Relaxed structures from a DFT study of these cases:
- Mo(CO)6 adsorbed on a full inhibitor layer of pyrrole (bound by pyrrole → C4H4N* + ½ H2; 4.7 per nm²) on bare W(110)
- the reaction Mo(CO)6 → Mo(CO)5* + CO* at a full inhibitor layer of pyrrole (bound by pyrrole → C4H4N* + ½ H2; 4.7 per nm²) on bare W(110)
- Mo(CO)6 adsorbed on a full inhibitor layer of pyrrole (bound by pyrrole → C4H4N* + ½ H2; 4.7 per nm²), less one molecule per cell, on bare W(110)
- the reaction Mo(CO)6 → Mo(CO)5* + CO* at a full inhibitor layer of pyrrole (bound by pyrrole → C4H4N* + ½ H2; 4.7 per nm²), less one molecule per cell, on bare W(110)
- the reaction [C4H4N]* + Mo(CO)6 → [C4H4N]Mo(CO)5* + CO at a full inhibitor layer of pyrrole (bound by pyrrole → C4H4N* + ½ H2; 4.7 per nm²), less one molecule per cell, on bare W(110)

They can include metastable forms and reference structures, such as a clean host or a free molecule. Learned potentials proposed many of the starting structures, and made any amorphous part.

A slab (C34H28MoN7O6W84), relaxed in r2SCAN+rVV10 with the first 42 atoms held:
160
Lattice="12.9382 0 0 -5.9863 11.47 0 0 0 27.5" pbc="T T F"
W 3.862 0.273 6
W 11.586 0.819 6
W 6.373 1.365 6
W 1.159 1.912 6
W 8.883 2.458 6
W 3.669 3.004 6
W -1.545 3.55 6
W 6.179 4.096 6
W 0.965 4.643 6
W 8.69 5.189 6
W 3.476 5.735 6
W -1.738 6.281 6
W 5.986 6.827 6
W 0.772 7.374 6
W 8.497 7.92 6
W 3.283 8.466 6
W -1.931 9.012 6
W 5.793 9.558 6
W 0.579 10.104 6
W -4.635 10.651 6
W 3.09 11.197 6
W 0 0 8.235
W 7.724 0.546 8.235
W 2.51 1.092 8.235
W 10.235 1.639 8.235
W 5.021 2.185 8.235
W -0.193 2.731 8.235
W 7.531 3.277 8.235
W 2.317 3.823 8.235
W 10.042 4.37 8.235
W 4.828 4.916 8.235
W -0.386 5.462 8.235
W 7.338 6.008 8.235
W 2.124 6.554 8.235
W -3.09 7.101 8.235
W 4.635 7.647 8.235
W -0.579 8.193 8.235
W 7.145 8.739 8.235
W 1.931 9.285 8.235
W -3.283 9.832 8.235
W 4.441 10.378 8.235
W -0.772 10.924 8.235
W 3.859 0.277 10.44
W 8.878 2.457 10.436
W 0.572 10.101 10.446
W 11.581 0.824 10.477
W 6.379 1.371 10.465
W 1.137 1.901 10.48
W 3.655 3.006 10.454
W -1.544 3.539 10.497
W 6.171 4.087 10.492
W 0.95 4.648 10.472
W 8.694 5.167 10.487
W 3.47 5.727 10.494
W -1.718 6.29 10.453
W 5.998 6.811 10.468
W 0.78 7.38 10.473
W 8.493 7.915 10.456
W 3.295 8.448 10.484
W -1.935 9.004 10.467
W 5.794 9.54 10.46
W -4.637 10.642 10.452
W 3.087 11.18 10.474
W 7.731 0.602 12.613
W 2.297 3.822 12.64
W 10.031 4.335 12.572
W -0.348 5.52 12.635
W 7.142 8.682 12.643
W -3.275 9.876 12.628
W -0.807 10.902 12.625
W 2.453 1.057 12.665
W 10.208 1.604 12.67
W 4.972 2.159 12.682
W 4.873 4.88 12.697
W 7.343 5.977 12.726
W 2.218 6.527 12.747
W -3.082 7.1 12.667
W 4.639 7.613 12.665
W -0.561 8.175 12.715
W 1.897 9.295 12.704
W 4.424 10.355 12.704
W 6.9 11.435 12.68
W -0.198 2.815 12.842
W 7.554 3.256 12.84
C 12.169 1.422 14.328
C 4.164 3.578 14.32
C -3.773 8.689 14.308
C 1.099 10.927 14.271
C -0.771 4.224 14.499
C 3.468 6.914 14.648
N -0.339 10.843 14.645
N 10.735 1.324 14.711
C 2.322 2.161 14.746
N 2.685 3.543 14.666
C 7.447 7.132 14.726
N 7.728 8.554 14.661
C 0.603 8.69 14.74
C -0.664 9.435 14.695
C 12.798 0.194 14.814
C 4.685 2.287 14.814
C 8.738 6.454 14.795
C -3.148 7.455 14.792
C 1.691 9.683 14.772
C 5.732 10.698 14.84
C 4.457 11.379 14.767
C 3.53 1.402 14.859
H 10.145 3.55 14.91
H 3.833 9.058 14.853
C 7.603 3.184 15.005
N -2.006 4.133 15.193
H 4.093 4.969 15.245
H 1.003 5.386 15.154
C 4.042 8.078 15.212
H 3.508 0.419 15.309
H 8.207 1.197 15.292
H 1.425 1.952 15.31
C -0.024 5.106 15.323
H 8.813 5.494 15.27
H 0.685 7.76 15.285
H -1.517 9.188 15.312
H 5.792 9.726 15.287
H 0.771 0.099 15.391
H 6.627 6.874 15.378
H -2.243 7.355 15.372
H 3.636 11.106 15.421
H -0.626 11.434 15.419
H 10.473 1.837 15.55
H 5.533 2.205 15.48
H 2.396 4.117 15.455
H 7.454 9.105 15.469
N 3.828 5.921 15.595
H 2.385 9.668 15.604
N 8.064 2.093 15.749
H 6.644 4.995 15.787
C 7.113 4.052 15.998
C -2 4.857 16.347
C -0.791 5.493 16.451
C 4.688 7.794 16.457
C 4.529 6.424 16.639
H 10.087 4.84 17.011
H 5.381 8.421 16.999
C 7.841 2.239 17.087
C 7.267 3.481 17.278
H 5.002 5.757 17.344
H -0.475 6.125 17.267
C -0.06 2.133 17.488
O 11.766 2.076 17.669
O 0.235 8.87 17.733
H 8.118 1.468 17.791
C 1.301 8.472 17.896
H 6.999 3.911 18.232
O 3.958 10.915 18.324
O 2.046 4.852 18.399
C 2.444 5.921 18.504
C 3.684 9.807 18.451
Mo 3.111 7.855 18.593
C 4.756 7.335 19.698
C 2.255 8.163 20.326
O 5.615 7.064 20.405
O 1.761 8.346 21.35

A slab (C30H24MoN6O6W84), relaxed in r2SCAN+rVV10 with the first 42 atoms held:
151
Lattice="12.9382 0 0 -5.9863 11.47 0 0 0 27.5" pbc="T T F"
W 3.862 0.273 6
W 11.586 0.819 6
W 6.373 1.365 6
W 1.159 1.912 6
W 8.883 2.458 6
W 3.669 3.004 6
W -1.545 3.55 6
W 6.179 4.096 6
W 0.965 4.643 6
W 8.69 5.189 6
W 3.476 5.735 6
W -1.738 6.281 6
W 5.986 6.827 6
W 0.772 7.374 6
W 8.497 7.92 6
W 3.283 8.466 6
W -1.931 9.012 6
W 5.793 9.558 6
W 0.579 10.104 6
W -4.635 10.651 6
W 3.09 11.197 6
W 0 0 8.235
W 7.724 0.546 8.235
W 2.51 1.092 8.235
W 10.235 1.639 8.235
W 5.021 2.185 8.235
W -0.193 2.731 8.235
W 7.531 3.277 8.235
W 2.317 3.823 8.235
W 10.042 4.37 8.235
W 4.828 4.916 8.235
W -0.386 5.462 8.235
W 7.338 6.008 8.235
W 2.124 6.554 8.235
W -3.09 7.101 8.235
W 4.635 7.647 8.235
W -0.579 8.193 8.235
W 7.145 8.739 8.235
W 1.931 9.285 8.235
W -3.283 9.832 8.235
W 4.441 10.378 8.235
W -0.772 10.924 8.235
W 8.868 2.453 10.436
W 0.953 4.635 10.428
W -1.733 6.292 10.45
W 3.865 0.276 10.453
W 11.576 0.819 10.461
W 6.379 1.372 10.475
W 1.145 1.906 10.484
W 3.662 3.005 10.463
W -1.545 3.553 10.489
W 6.165 4.092 10.497
W 8.685 5.17 10.482
W 3.47 5.726 10.477
W 5.994 6.819 10.474
W 0.772 7.357 10.478
W 8.494 7.921 10.467
W 3.299 8.468 10.457
W -1.927 8.998 10.478
W 5.797 9.549 10.468
W 0.572 10.098 10.458
W -4.629 10.644 10.463
W 3.088 11.186 10.477
W 7.747 0.587 12.623
W 2.292 3.814 12.647
W 10.009 4.352 12.558
W 2.102 6.51 12.563
W -3.253 9.872 12.644
W 2.503 1.077 12.699
W 10.213 1.62 12.667
W 4.984 2.172 12.711
W -0.19 2.771 12.683
W 4.847 4.929 12.717
W 7.338 5.988 12.743
W -3.082 7.088 12.683
W 4.605 7.627 12.654
W -0.544 8.166 12.739
W 7.154 8.703 12.65
W 1.936 9.265 12.703
W 4.452 10.383 12.712
W -0.773 10.889 12.65
W 6.933 11.451 12.697
W 7.531 3.267 12.842
W -0.391 5.436 12.769
C -0.74 1.544 14.334
C -3.744 8.692 14.336
C 1.235 10.866 14.309
C 4.217 3.731 14.374
C 10.431 0.052 14.742
N 10.758 1.461 14.693
C 2.369 2.308 14.749
N 2.757 3.687 14.679
C 7.483 7.112 14.74
N 7.746 8.544 14.676
C -0.522 9.348 14.735
N -0.212 10.765 14.67
C -0.139 0.281 14.807
C 3.58 1.524 14.837
C 4.733 2.423 14.83
C 8.79 6.452 14.837
C -3.116 7.463 14.824
O 4.475 7.654 14.841
C 0.759 8.629 14.794
C 1.845 9.617 14.799
C 5.701 10.789 14.798
C -0.422 5.114 14.911
C 7.632 3.238 15.01
H 8.219 1.238 15.245
H 10.599 4.281 15.236
H 3.569 0.553 15.316
H 1.464 2.106 15.305
H 8.878 5.5 15.335
H 0.82 7.686 15.316
H 5.732 9.838 15.313
H 2.363 4.297 15.391
H 6.681 6.844 15.414
H -2.189 7.35 15.367
H -1.355 9.101 15.382
H 3.61 11.254 15.379
H 0.714 0.189 15.47
H 10.437 2.032 15.469
H 5.574 2.311 15.498
H 7.458 9.09 15.485
H 2.688 9.539 15.478
H -0.498 11.348 15.452
N 8.086 2.123 15.724
N -1.488 4.626 15.655
H 1.496 5.878 15.709
H 6.641 5.014 15.847
C 0.537 5.411 15.906
C 7.137 4.077 16.027
C 4.427 7.645 16.002
C -1.242 4.603 16.996
C 7.852 2.229 17.064
C 0.029 5.105 17.188
C 7.282 3.468 17.288
H 8.111 1.432 17.744
H -1.98 4.244 17.697
O 3.677 4.409 17.709
C 3.928 5.516 17.83
Mo 4.336 7.529 18.036
C 2.325 7.971 18.04
H 0.518 5.235 18.141
C 6.359 7.163 18.136
O 1.221 8.258 18.088
H 7.002 3.871 18.25
O 7.484 6.984 18.217
C 4.689 9.545 18.185
O 4.862 10.674 18.248
C 4.253 7.334 20.08
O 4.206 7.209 21.215

A slab (C30H24MoN6O6W84), relaxed in r2SCAN+rVV10 with the first 42 atoms held:
151
Lattice="12.9382 0 0 -5.9863 11.47 0 0 0 27.5" pbc="T T F"
W 3.862 0.273 6
W 11.586 0.819 6
W 6.373 1.365 6
W 1.159 1.912 6
W 8.883 2.458 6
W 3.669 3.004 6
W -1.545 3.55 6
W 6.179 4.096 6
W 0.965 4.643 6
W 8.69 5.189 6
W 3.476 5.735 6
W -1.738 6.281 6
W 5.986 6.827 6
W 0.772 7.374 6
W 8.497 7.92 6
W 3.283 8.466 6
W -1.931 9.012 6
W 5.793 9.558 6
W 0.579 10.104 6
W -4.635 10.651 6
W 3.09 11.197 6
W 0 0 8.235
W 7.724 0.546 8.235
W 2.51 1.092 8.235
W 10.235 1.639 8.235
W 5.021 2.185 8.235
W -0.193 2.731 8.235
W 7.531 3.277 8.235
W 2.317 3.823 8.235
W 10.042 4.37 8.235
W 4.828 4.916 8.235
W -0.386 5.462 8.235
W 7.338 6.008 8.235
W 2.124 6.554 8.235
W -3.09 7.101 8.235
W 4.635 7.647 8.235
W -0.579 8.193 8.235
W 7.145 8.739 8.235
W 1.931 9.285 8.235
W -3.283 9.832 8.235
W 4.441 10.378 8.235
W -0.772 10.924 8.235
W 8.87 2.453 10.445
W 3.867 0.281 10.453
W 11.583 0.825 10.478
W 6.379 1.372 10.48
W 1.14 1.9 10.485
W 3.655 3.007 10.47
W -1.55 3.537 10.499
W 6.167 4.088 10.499
W 0.936 4.62 10.46
W 8.686 5.171 10.494
W 3.462 5.714 10.467
W -1.725 6.289 10.454
W 5.991 6.818 10.467
W 0.784 7.371 10.464
W 8.495 7.922 10.459
W 3.305 8.465 10.456
W -1.925 9.002 10.473
W 5.804 9.556 10.45
W 0.576 10.101 10.46
W -4.628 10.644 10.458
W 3.088 11.184 10.477
W 7.745 0.567 12.638
W 10.027 4.336 12.579
W -0.384 5.507 12.63
W 2.134 6.523 12.567
W 4.623 7.622 12.577
W -3.251 9.886 12.627
W 2.475 1.087 12.685
W 10.205 1.594 12.663
W 4.977 2.169 12.713
W 2.283 3.822 12.666
W 4.858 4.941 12.726
W 7.335 5.997 12.736
W -3.091 7.103 12.686
W -0.558 8.175 12.73
W 7.138 8.699 12.65
W 1.935 9.258 12.72
W 4.437 10.331 12.714
W -0.775 10.893 12.651
W 6.907 11.443 12.681
W 7.545 3.258 12.843
W -0.209 2.802 12.859
C 12.155 1.389 14.345
C -3.766 8.721 14.316
C 1.228 10.84 14.336
C 4.241 3.727 14.363
C -0.842 4.195 14.488
N 10.717 1.306 14.709
C 2.358 2.332 14.724
N 2.777 3.715 14.693
C 7.385 7.233 14.708
N 7.728 8.639 14.658
C -0.553 9.332 14.738
N -0.229 10.749 14.676
C 12.763 0.152 14.835
C 3.575 1.525 14.791
C 4.735 2.415 14.826
C 8.656 6.494 14.773
C -3.189 7.463 14.797
C 0.719 8.605 14.816
C 1.811 9.58 14.83
C 4.424 11.367 14.782
H 10.064 3.539 14.908
C 5.672 10.668 14.892
C 7.611 3.221 15.021
H 0.931 5.352 15.109
N -2.076 4.113 15.186
H 3.552 0.554 15.27
H 8.194 1.222 15.28
H 1.478 2.124 15.32
C -0.095 5.087 15.298
H 8.702 5.543 15.274
H 6.544 6.992 15.348
H 0.784 7.651 15.319
H 0.74 0.064 15.409
H -2.316 7.337 15.42
H -1.405 9.091 15.363
H 5.696 9.692 15.354
H 3.563 11.107 15.379
H 10.451 1.836 15.536
H 5.56 2.287 15.511
H 2.491 4.298 15.471
H 7.457 9.21 15.451
H 2.673 9.465 15.474
H -0.518 11.332 15.457
N 8.064 2.115 15.748
H 6.636 5.018 15.835
O 3.091 6.555 15.929
C 7.128 4.08 16.027
C -2.062 4.84 16.34
C -0.849 5.474 16.434
C 3.585 7.006 16.857
H 10.019 4.84 16.996
C 7.842 2.242 17.09
H -0.531 6.115 17.242
C 7.277 3.485 17.298
H 8.108 1.457 17.78
O 7.388 7.733 17.852
O 4.052 10.78 17.955
C 6.276 7.692 18.111
C 4.141 9.662 18.175
H 7.002 3.9 18.256
Mo 4.294 7.673 18.666
C 4.446 5.695 19.213
C 2.33 7.717 19.259
O 4.516 4.599 19.522
O 1.232 7.746 19.571
C 4.855 8.196 20.57
O 5.151 8.473 21.637

A slab (C30H24MoN6O6W84), relaxed in r2SCAN+rVV10 with the first 42 atoms held:
151
Lattice="12.9382 0 0 -5.9863 11.47 0 0 0 27.5" pbc="T T F"
W 3.862 0.273 6
W 11.586 0.819 6
W 6.373 1.365 6
W 1.159 1.912 6
W 8.883 2.458 6
W 3.669 3.004 6
W -1.545 3.55 6
W 6.179 4.096 6
W 0.965 4.643 6
W 8.69 5.189 6
W 3.476 5.735 6
W -1.738 6.281 6
W 5.986 6.827 6
W 0.772 7.374 6
W 8.497 7.92 6
W 3.283 8.466 6
W -1.931 9.012 6
W 5.793 9.558 6
W 0.579 10.104 6
W -4.635 10.651 6
W 3.09 11.197 6
W 0 0 8.235
W 7.724 0.546 8.235
W 2.51 1.092 8.235
W 10.235 1.639 8.235
W 5.021 2.185 8.235
W -0.193 2.731 8.235
W 7.531 3.277 8.235
W 2.317 3.823 8.235
W 10.042 4.37 8.235
W 4.828 4.916 8.235
W -0.386 5.462 8.235
W 7.338 6.008 8.235
W 2.124 6.554 8.235
W -3.09 7.101 8.235
W 4.635 7.647 8.235
W -0.579 8.193 8.235
W 7.145 8.739 8.235
W 1.931 9.285 8.235
W -3.283 9.832 8.235
W 4.441 10.378 8.235
W -0.772 10.924 8.235
W 3.868 0.282 10.45
W 8.874 2.455 10.439
W 0.759 7.382 10.439
W 11.586 0.824 10.476
W 6.386 1.375 10.469
W 1.141 1.893 10.48
W 3.663 3.016 10.475
W -1.547 3.535 10.497
W 6.167 4.096 10.503
W 0.942 4.633 10.466
W 8.688 5.168 10.489
W 3.473 5.713 10.479
W -1.726 6.287 10.45
W 5.988 6.813 10.491
W 8.499 7.922 10.452
W 3.286 8.451 10.462
W -1.93 9.008 10.472
W 5.802 9.55 10.451
W 0.573 10.108 10.458
W -4.624 10.645 10.458
W 3.088 11.183 10.471
W 7.761 0.573 12.63
W 2.277 3.775 12.635
W 10.023 4.33 12.574
W -0.39 5.499 12.643
W 2.143 6.504 12.63
W 4.682 7.699 12.626
W -3.242 9.893 12.635
W -0.779 10.895 12.647
W 2.475 1.071 12.696
W 10.212 1.6 12.658
W 4.977 2.196 12.671
W 7.374 5.993 12.716
W -3.067 7.103 12.678
W -0.553 8.172 12.719
W 7.184 8.703 12.656
W 1.906 9.272 12.687
W 4.446 10.326 12.699
W 6.913 11.438 12.678
W 7.543 3.255 12.831
W -0.205 2.8 12.862
W 4.864 4.952 12.862
C 3.448 6.451 14.066
C 12.171 1.371 14.345
C -3.747 8.71 14.315
C 1.258 10.849 14.329
C 4.195 3.576 14.366
C -0.785 4.147 14.532
O 4.619 6.566 14.584
N 10.73 1.284 14.694
N 2.739 3.562 14.685
C 7.438 7.189 14.706
N 7.755 8.602 14.667
C -0.545 9.376 14.738
N -0.197 10.783 14.667
C 12.775 0.134 14.834
C 8.717 6.473 14.759
C -3.142 7.459 14.786
C 0.708 8.63 14.812
C 1.818 9.575 14.808
C 4.439 11.343 14.772
C 2.366 2.187 14.866
C 4.701 2.296 14.85
C 5.691 10.651 14.88
C 3.548 1.431 15.007
C 7.61 3.216 14.995
H 10.126 3.489 14.966
H 0.963 5.377 15.091
N -2.025 4.079 15.228
H 8.762 5.513 15.241
H 8.284 1.25 15.292
C -0.065 5.11 15.268
H 6.601 6.931 15.342
H 0.777 7.663 15.286
H 5.715 9.669 15.327
H 0.753 0.032 15.402
H 3.543 0.434 15.423
H 1.424 1.992 15.357
H 5.631 2.169 15.382
H 2.466 4.202 15.425
H -2.269 7.363 15.412
H -1.408 9.148 15.351
H 2.697 9.42 15.418
H 3.589 11.084 15.388
H -0.479 11.376 15.442
H 10.465 1.797 15.531
H 7.471 9.163 15.464
N 8.127 2.147 15.741
H 6.558 4.981 15.783
C 7.095 4.071 15.989
C -2.046 4.882 16.332
C -0.837 5.561 16.391
H 9.977 5.025 16.885
H -0.634 6.424 17.006
C 7.914 2.298 17.082
C 7.292 3.517 17.269
O 11.368 1.144 17.636
O 2.367 3.639 17.675
H 8.216 1.539 17.789
C 11.708 2.208 17.906
C 1.262 3.779 17.956
H 7.007 3.941 18.219
Mo -0.654 4.036 18.586
C 10.407 4.286 19.376
C -0.085 5.798 19.464
O 9.393 4.4 19.893
O 0.248 6.752 20.002
C -0.157 3.135 20.252
O 0.141 2.595 21.224

A slab (C30H24MoN6O6W84), relaxed in r2SCAN+rVV10 with the first 42 atoms held:
151
Lattice="12.9382 0 0 -5.9863 11.47 0 0 0 27.5" pbc="T T F"
W 3.862 0.273 6
W 11.586 0.819 6
W 6.373 1.365 6
W 1.159 1.912 6
W 8.883 2.458 6
W 3.669 3.004 6
W -1.545 3.55 6
W 6.179 4.096 6
W 0.965 4.643 6
W 8.69 5.189 6
W 3.476 5.735 6
W -1.738 6.281 6
W 5.986 6.827 6
W 0.772 7.374 6
W 8.497 7.92 6
W 3.283 8.466 6
W -1.931 9.012 6
W 5.793 9.558 6
W 0.579 10.104 6
W -4.635 10.651 6
W 3.09 11.197 6
W 0 0 8.235
W 7.724 0.546 8.235
W 2.51 1.092 8.235
W 10.235 1.639 8.235
W 5.021 2.185 8.235
W -0.193 2.731 8.235
W 7.531 3.277 8.235
W 2.317 3.823 8.235
W 10.042 4.37 8.235
W 4.828 4.916 8.235
W -0.386 5.462 8.235
W 7.338 6.008 8.235
W 2.124 6.554 8.235
W -3.09 7.101 8.235
W 4.635 7.647 8.235
W -0.579 8.193 8.235
W 7.145 8.739 8.235
W 1.931 9.285 8.235
W -3.283 9.832 8.235
W 4.441 10.378 8.235
W -0.772 10.924 8.235
W 8.874 2.454 10.441
W 3.865 0.28 10.451
W 11.584 0.824 10.476
W 6.381 1.372 10.476
W 1.139 1.899 10.484
W 3.655 3.007 10.467
W -1.546 3.538 10.502
W 6.172 4.087 10.494
W 0.944 4.635 10.473
W 8.688 5.171 10.496
W 3.474 5.704 10.454
W -1.726 6.289 10.454
W 5.993 6.82 10.467
W 0.763 7.382 10.451
W 8.495 7.922 10.458
W 3.295 8.45 10.469
W -1.931 9.003 10.474
W 5.8 9.553 10.45
W 0.576 10.104 10.458
W -4.63 10.645 10.458
W 3.087 11.182 10.476
W 7.754 0.574 12.635
W 10.03 4.336 12.58
W -0.381 5.513 12.648
W 2.163 6.504 12.639
W 4.648 7.625 12.596
W -3.254 9.89 12.627
W -0.777 10.892 12.639
W 2.472 1.083 12.687
W 10.211 1.599 12.659
W 4.976 2.162 12.706
W 2.284 3.806 12.676
W 4.88 4.911 12.706
W 7.337 6.001 12.736
W -3.091 7.104 12.688
W -0.564 8.17 12.727
W 7.144 8.703 12.651
W 1.909 9.272 12.713
W 4.433 10.331 12.703
W 6.906 11.444 12.68
W 7.547 3.256 12.839
W -0.213 2.814 12.881
C 12.142 1.38 14.343
C 4.256 3.712 14.348
C -3.781 8.723 14.309
C 1.23 10.863 14.337
C 3.104 6.817 14.37
C -0.812 4.159 14.531
N 10.705 1.289 14.698
C 2.368 2.338 14.722
N 2.797 3.715 14.688
C 7.378 7.233 14.727
N 7.719 8.638 14.663
N -0.228 10.806 14.664
C 12.758 0.146 14.832
C 3.578 1.519 14.785
C 4.745 2.401 14.818
C 8.648 6.498 14.775
C -3.193 7.469 14.791
C 0.659 8.655 14.842
C -0.584 9.405 14.753
C 1.778 9.592 14.829
C 4.421 11.349 14.783
C 5.671 10.659 14.892
C 7.622 3.229 15.005
H 10.093 3.497 14.956
H 0.936 5.377 15.109
N -2.063 4.099 15.21
H 3.546 0.552 15.274
H 8.247 1.246 15.291
H 1.491 2.135 15.325
C -0.094 5.115 15.279
H 8.688 5.54 15.261
H 0.719 7.692 15.324
H -1.461 9.185 15.348
H 0.726 0.07 15.421
O 3.57 7.003 15.45
H 6.538 6.995 15.37
H -2.329 7.368 15.43
H 7.444 9.219 15.447
H 2.651 9.433 15.449
H 5.69 9.683 15.353
H 3.568 11.084 15.391
H -0.523 11.422 15.416
H 10.433 1.807 15.529
H 5.567 2.278 15.507
H 2.541 4.297 15.478
N 8.108 2.143 15.746
H 6.59 5.003 15.801
C 7.114 4.085 16.002
C -2.088 4.894 16.32
C -0.876 5.565 16.395
H 9.933 5.033 16.87
H -0.673 6.423 17.017
C 7.88 2.283 17.086
C 7.281 3.512 17.278
O 11.27 1.151 17.647
O 2.31 3.501 17.669
H 8.161 1.512 17.787
C 11.624 2.214 17.908
C 1.212 3.695 17.945
H 6.99 3.934 18.228
Mo -0.692 4.029 18.576
C 10.386 4.344 19.382
C -0.051 5.77 19.452
O 9.381 4.496 19.908
O 0.321 6.705 19.996
C -0.214 3.118 20.241
O 0.069 2.576 21.216
